Relaxed structures: P63/mmc Zr(0001) on F-43m SiGe(110)

12 cells of Zr(0001) on 5 of SiGe(110), with [1-210] along [1-11]; the film is strained by +0.7% and −1.3% in the plane and +0.2% along its normal. The learned potential PET-MAD placed the film on the substrate, for up to three pairs of terminations. DFT then relaxed up to 6 Å on each side of the interface, with the rest of the substrate held and the rest of the film rigid, and the same atoms of each slab alone.

The interface (Ge60H10Si60Zr60), relaxed in r2SCAN+rVV10:
190
Lattice="-7.8213 5.5305 0 -3.9106 -11.061 0 0 0 50.4" pbc="T T F"
H -5.86 -7.421 7.63
H -9.77 -1.89 7.63
H -5.859 -1.89 7.63
H -1.949 -1.89 7.63
H -5.859 3.64 7.63
H -3.897 -10.541 7.66
H -7.808 -5.011 7.66
H -3.897 -5.011 7.66
H -7.808 0.519 7.66
H -3.897 0.519 7.66
Si -3.903 -9.662 8.867
Ge -5.858 -8.313 8.883
Si -7.814 -4.132 8.867
Si -3.903 -4.132 8.867
Ge -9.769 -2.783 8.883
Ge -5.858 -2.783 8.883
Ge -1.948 -2.783 8.883
Si -7.814 1.399 8.867
Si -3.903 1.399 8.867
Ge -5.858 2.748 8.883
Si -9.771 -6.908 10.802
Si -5.86 -6.908 10.802
Ge -11.725 -5.528 10.803
Ge -7.814 -5.528 10.803
Ge -3.903 -5.528 10.803
Si -9.771 -1.377 10.802
Si -5.86 -1.377 10.802
Si -1.95 -1.377 10.802
Ge -7.814 0.002 10.803
Ge -3.903 0.002 10.803
Si -3.908 -9.677 12.755
Ge -5.862 -8.294 12.757
Si -7.819 -4.147 12.755
Si -3.908 -4.147 12.755
Ge -9.773 -2.764 12.757
Ge -5.862 -2.764 12.757
Ge -1.952 -2.764 12.757
Si -7.819 1.384 12.755
Si -3.908 1.384 12.755
Ge -5.862 2.766 12.757
Si -5.866 -6.913 14.711
Ge -7.821 -5.53 14.711
Ge -3.911 -5.53 14.711
Si -9.777 -1.383 14.711
Si -5.866 -1.383 14.711
Si -1.955 -1.383 14.711
Ge -7.821 0 14.711
Ge -3.911 0 14.711
Ge 0 0 14.711
Si -5.866 4.148 14.711
Si -3.911 -9.678 16.666
Ge -5.866 -8.296 16.666
Si -7.821 -4.148 16.666
Si -3.911 -4.148 16.666
Ge -9.777 -2.765 16.666
Ge -5.866 -2.765 16.666
Ge -1.955 -2.765 16.666
Si -7.821 1.383 16.666
Si -3.911 1.383 16.666
Ge -5.866 2.765 16.666
Si -5.866 -6.913 18.622
Ge -7.821 -5.53 18.622
Ge -3.911 -5.53 18.622
Si -9.777 -1.383 18.622
Si -5.866 -1.383 18.622
Si -1.955 -1.383 18.622
Ge -7.821 0 18.622
Ge -3.911 0 18.622
Ge 0 0 18.622
Si -5.866 4.148 18.622
Si -3.911 -9.678 20.577
Ge -5.866 -8.296 20.577
Si -7.821 -4.148 20.577
Si -3.911 -4.148 20.577
Ge -9.777 -2.765 20.577
Ge -5.866 -2.765 20.577
Ge -1.955 -2.765 20.577
Si -7.821 1.383 20.577
Si -3.911 1.383 20.577
Ge -5.866 2.765 20.577
Si -5.866 -6.913 22.532
Ge -7.821 -5.53 22.532
Ge -3.911 -5.53 22.532
Si -9.777 -1.383 22.532
Si -5.866 -1.383 22.532
Si -1.955 -1.383 22.532
Ge -7.821 0 22.532
Ge -3.911 0 22.532
Ge 0 0 22.532
Si -5.866 4.148 22.532
Si -3.911 -9.678 24.488
Ge -5.866 -8.296 24.488
Si -7.821 -4.148 24.488
Si -3.911 -4.148 24.488
Ge -9.777 -2.765 24.488
Ge -5.866 -2.765 24.488
Ge -1.955 -2.765 24.488
Si -7.821 1.383 24.488
Si -3.911 1.383 24.488
Ge -5.866 2.765 24.488
Ge -3.926 -11.041 26.444
Si -9.782 -6.85 26.393
Si -5.821 -6.882 26.419
Ge -3.902 -0.074 26.393
Ge -7.859 -0.032 26.424
Ge -7.788 -5.5 26.482
Ge -3.879 -5.506 26.458
Si -9.789 -1.417 26.461
Si -5.894 -1.421 26.484
Si -1.935 -1.416 26.461
Si -3.864 1.483 28.167
Ge -5.914 2.662 28.174
Ge -5.793 -8.255 28.361
Si -3.903 -4.142 28.446
Si -7.874 1.325 28.384
Si -3.875 -9.743 28.457
Si -7.829 -4.205 28.53
Ge -9.763 -2.789 28.452
Ge -5.841 -2.744 28.522
Ge -1.972 -2.701 28.509
Ge -3.892 0.641 30.324
Si -5.895 3.52 30.34
Si -5.894 -7.065 30.443
Ge -11.497 -5.675 30.4
Ge -8.106 -5.72 30.448
Ge -7.774 0.051 30.414
Ge -3.902 -5.391 30.48
Si -9.761 -1.576 30.528
Si -5.545 -1.261 30.456
Si -2.181 -1.169 30.452
Zr -7.367 -8.262 32.461
Zr -6.318 1.386 32.459
Zr -4.886 -10.157 32.577
Zr -4.071 -3.56 32.63
Zr -9.631 -3.417 32.599
Zr -1.101 -2.322 32.618
Zr -6.919 -1.85 32.643
Zr -4.299 -7 32.665
Zr -9.926 -6.439 32.737
Zr -6.872 -5.003 32.731
Zr -3.81 -0.535 32.723
Zr -9.402 0.098 32.673
Zr -3.668 -8.734 35.121
Zr -6.322 -6.856 35.106
Zr -8.698 -1.76 35.117
Zr -5.729 -0.341 35.126
Zr -2.73 1.07 35.127
Zr -8.209 1.518 35.123
Zr -5.319 2.792 35.102
Zr -7.957 4.738 35.141
Zr -3.452 -5.381 35.159
Zr -8.835 -4.938 35.189
Zr -5.926 -3.486 35.166
Zr -2.983 -2.218 35.172
Zr -4.76 -10.146 37.716
Zr -7.367 -8.303 37.716
Zr -4.434 -6.92 37.716
Zr -9.974 -6.459 37.716
Zr -7.041 -5.077 37.716
Zr -4.108 -3.694 37.716
Zr -9.648 -3.233 37.716
Zr -1.175 -2.312 37.716
Zr -6.715 -1.851 37.716
Zr -3.782 -0.468 37.716
Zr -9.322 -0.007 37.716
Zr -6.389 1.375 37.716
Zr -3.7 -8.647 40.322
Zr -6.307 -6.803 40.322
Zr -3.374 -5.421 40.322
Zr -8.914 -4.96 40.322
Zr -5.981 -3.577 40.322
Zr -3.048 -2.195 40.322
Zr -8.588 -1.734 40.322
Zr -5.655 -0.351 40.322
Zr -2.722 1.032 40.322
Zr -8.262 1.492 40.322
Zr -5.329 2.875 40.322
Zr -7.936 4.719 40.322
Zr -4.768 -10.154 42.755
Zr -7.375 -8.31 42.755
Zr -4.442 -6.928 42.755
Zr -9.982 -6.467 42.755
Zr -7.049 -5.084 42.755
Zr -4.116 -3.701 42.755
Zr -9.656 -3.241 42.755
Zr -1.183 -2.319 42.755
Zr -6.723 -1.858 42.755
Zr -3.79 -0.475 42.755
Zr -9.33 -0.014 42.755
Zr -6.397 1.368 42.755

The strained slab of P63/mmc Zr(0001) alone (Zr60), relaxed in r2SCAN+rVV10:
60
Lattice="-7.8213 5.5305 0 -3.9106 -11.061 0 0 0 24" pbc="T T F"
Zr -4.747 -10.199 6.962
Zr -7.353 -8.349 6.96
Zr -4.427 -6.963 6.961
Zr -9.966 -6.507 6.961
Zr -7.03 -5.13 6.963
Zr -4.092 -3.744 6.96
Zr -9.633 -3.281 6.96
Zr -1.165 -2.356 6.962
Zr -6.706 -1.894 6.961
Zr -3.774 -0.517 6.962
Zr -9.312 -0.06 6.962
Zr -6.374 1.325 6.961
Zr -3.685 -8.691 9.374
Zr -6.293 -6.849 9.374
Zr -3.359 -5.466 9.374
Zr -8.9 -5.005 9.374
Zr -5.965 -3.622 9.374
Zr -3.034 -2.24 9.374
Zr -8.573 -1.78 9.373
Zr -5.641 -0.396 9.374
Zr -2.707 0.986 9.374
Zr -8.247 1.448 9.375
Zr -5.314 2.83 9.373
Zr -7.922 4.672 9.374
Zr -4.726 -10.178 12.001
Zr -7.333 -8.334 12.001
Zr -4.4 -6.952 12.001
Zr -9.94 -6.491 12.001
Zr -7.007 -5.108 12.001
Zr -4.074 -3.726 12.001
Zr -9.614 -3.265 12.001
Zr -1.141 -2.343 12.001
Zr -6.681 -1.882 12.001
Zr -3.748 -0.5 12.001
Zr -9.288 -0.039 12.001
Zr -6.355 1.344 12.001
Zr -3.666 -8.678 14.608
Zr -6.273 -6.835 14.608
Zr -3.34 -5.452 14.608
Zr -8.88 -4.991 14.608
Zr -5.947 -3.609 14.608
Zr -3.014 -2.226 14.608
Zr -8.555 -1.765 14.608
Zr -5.622 -0.382 14.608
Zr -2.688 1 14.608
Zr -8.229 1.461 14.608
Zr -5.296 2.844 14.608
Zr -7.903 4.687 14.608
Zr -4.734 -10.185 17.04
Zr -7.341 -8.342 17.04
Zr -4.408 -6.959 17.04
Zr -9.948 -6.498 17.04
Zr -7.015 -5.115 17.04
Zr -4.082 -3.733 17.04
Zr -9.622 -3.272 17.04
Zr -1.149 -2.35 17.04
Zr -6.689 -1.889 17.04
Zr -3.756 -0.507 17.04
Zr -9.296 -0.046 17.04
Zr -6.363 1.337 17.04
